Relaxed point defects in PdGe (Pnma)

Each is one defect in a periodic cell, named by the atoms that it adds and removes. Nearby atoms may have rearranged, and its site needn't be the most stable one. Unless it was free, the lattice is the bulk crystal's, which may come from another functional.

Cr in place of one Pd atom (CrGe32Pd31, net moment 0.8 μB), relaxed in LDA:
64
Lattice="-5.6843 7.0692 -6.1458 5.6843 7.0692 -6.1458 0 14.1383 -24.5831" pbc="T T T"
Pd -2.871 23.844 -32.626
Pd 2.817 23.803 -32.627
Pd -0.023 23.858 -31.889
Ge -1.784 22.093 -31.209
Ge 4 22.093 -31.165
Pd 0.038 22.093 -29.564
Ge -1.053 20.332 -28.136
Ge -4.619 18.553 -27.155
Ge 1.075 18.58 -27.168
Pd 2.852 20.324 -26.494
Pd -2.897 20.37 -26.486
Pd -0.03 16.845 -25.771
Pd -0.02 20.322 -25.745
Ge 3.887 18.538 -25.071
Ge -1.814 18.568 -25.095
Ge -3.884 16.79 -24.092
Ge 1.731 16.743 -24.05
Cr 0.057 15.024 -23.419
Pd 0.021 18.544 -23.42
Pd -2.814 15.024 -22.684
Pd 2.898 15.024 -22.666
Ge -1.016 13.325 -22.042
Ge -1.016 16.724 -22.042
Ge 4.632 16.785 -21.991
Ge 0.971 15.024 -21.112
Ge -4.615 15.024 -21.006
Pd 2.788 16.747 -20.341
Pd -2.832 16.793 -20.349
Pd -0.027 13.247 -19.592
Pd -0.027 16.801 -19.592
Ge -1.77 15.024 -18.935
Ge 3.909 15.024 -18.924
Ge -3.889 13.246 -17.94
Ge 1.786 13.255 -17.932
Pd 0.039 11.471 -17.273
Pd 0.036 15.024 -17.263
Pd -2.81 11.478 -16.53
Pd 2.883 11.49 -16.525
Ge -1.048 13.246 -15.859
Ge 4.637 13.243 -15.857
Ge -4.619 11.495 -14.863
Ge 1.075 11.468 -14.876
Pd -2.867 13.315 -14.19
Pd 2.814 13.274 -14.189
Pd -0.02 9.726 -13.453
Pd -0.03 13.203 -13.48
Ge -1.813 11.481 -12.804
Ge 3.887 11.51 -12.78
Ge -3.899 9.724 -11.787
Ge 1.795 9.734 -11.794
Pd 0.038 7.955 -11.125
Pd 0.021 11.504 -11.128
Pd -2.811 7.955 -10.378
Pd 2.879 7.955 -10.39
Ge -1.047 9.736 -9.711
Ge 4.637 9.733 -9.713
Ge -4.646 7.955 -8.697
Ge 1.041 7.955 -8.733
Pd -0.023 6.19 -7.306
Ge 1.8 6.189 -5.655
Ge -3.953 6.236 -5.613
Pd 0.039 4.439 -4.981
Pd -2.81 4.432 -4.238
Pd 2.883 4.42 -4.233

Cr in place of one Ge atom (CrGe31Pd32, net moment 4.2 μB), relaxed in LDA:
64
Lattice="-5.6843 7.0692 -6.1458 5.6843 7.0692 -6.1458 0 14.1383 -24.5831" pbc="T T T"
Pd 2.811 23.866 -32.662
Pd -2.881 23.836 -32.645
Pd -0.029 23.872 -31.905
Ge 3.88 22.091 -31.258
Ge -1.783 22.091 -31.216
Pd 0.052 22.091 -29.579
Ge -1.054 20.355 -28.132
Ge -4.632 18.582 -27.172
Ge 1.066 18.57 -27.161
Pd -2.866 20.281 -26.49
Pd 2.815 20.323 -26.489
Pd -0.025 16.802 -25.763
Pd -0.025 20.336 -25.746
Ge -1.779 18.544 -25.076
Ge 3.85 18.506 -25.05
Ge -3.874 16.78 -24.104
Ge 1.766 16.763 -24.056
Pd 0.001 15.022 -23.478
Pd 0.03 18.578 -23.424
Pd -2.802 15.022 -22.68
Pd 2.89 15.022 -22.663
Ge -0.972 13.294 -21.957
Ge -0.972 16.75 -21.957
Ge 4.63 16.758 -21.986
Ge -4.611 15.022 -21.017
Cr 0.917 15.022 -20.967
Pd -2.869 16.79 -20.343
Pd 2.818 16.832 -20.345
Pd -0.086 13.12 -19.524
Pd -0.086 16.924 -19.524
Ge -1.726 15.022 -18.966
Ge 3.846 15.022 -18.982
Ge 1.79 13.231 -17.957
Ge -3.886 13.271 -17.946
Pd 0.052 15.022 -17.288
Pd 0.036 11.425 -17.245
Pd -2.816 11.481 -16.533
Pd 2.9 11.455 -16.525
Ge -1.037 13.243 -15.879
Ge 4.621 13.259 -15.866
Ge -4.632 11.462 -14.88
Ge 1.066 11.474 -14.87
Pd -2.873 13.247 -14.224
Pd 2.803 13.277 -14.208
Pd -0.025 9.708 -13.454
Pd -0.025 13.242 -13.471
Ge -1.779 11.5 -12.785
Ge 3.85 11.537 -12.758
Ge -3.894 9.744 -11.811
Ge 1.798 9.704 -11.8
Pd 0.001 7.953 -11.143
Pd 0.03 11.466 -11.132
Pd -2.823 7.953 -10.397
Pd 2.89 7.953 -10.388
Ge -1.063 9.715 -9.721
Ge 4.648 9.732 -9.733
Ge -4.645 7.953 -8.734
Ge 1.046 7.953 -8.74
Pd -0.029 6.172 -7.322
Ge 1.81 6.195 -5.667
Ge -3.918 6.211 -5.618
Pd 0.036 4.481 -4.954
Pd -2.816 4.425 -4.242
Pd 2.9 4.451 -4.233
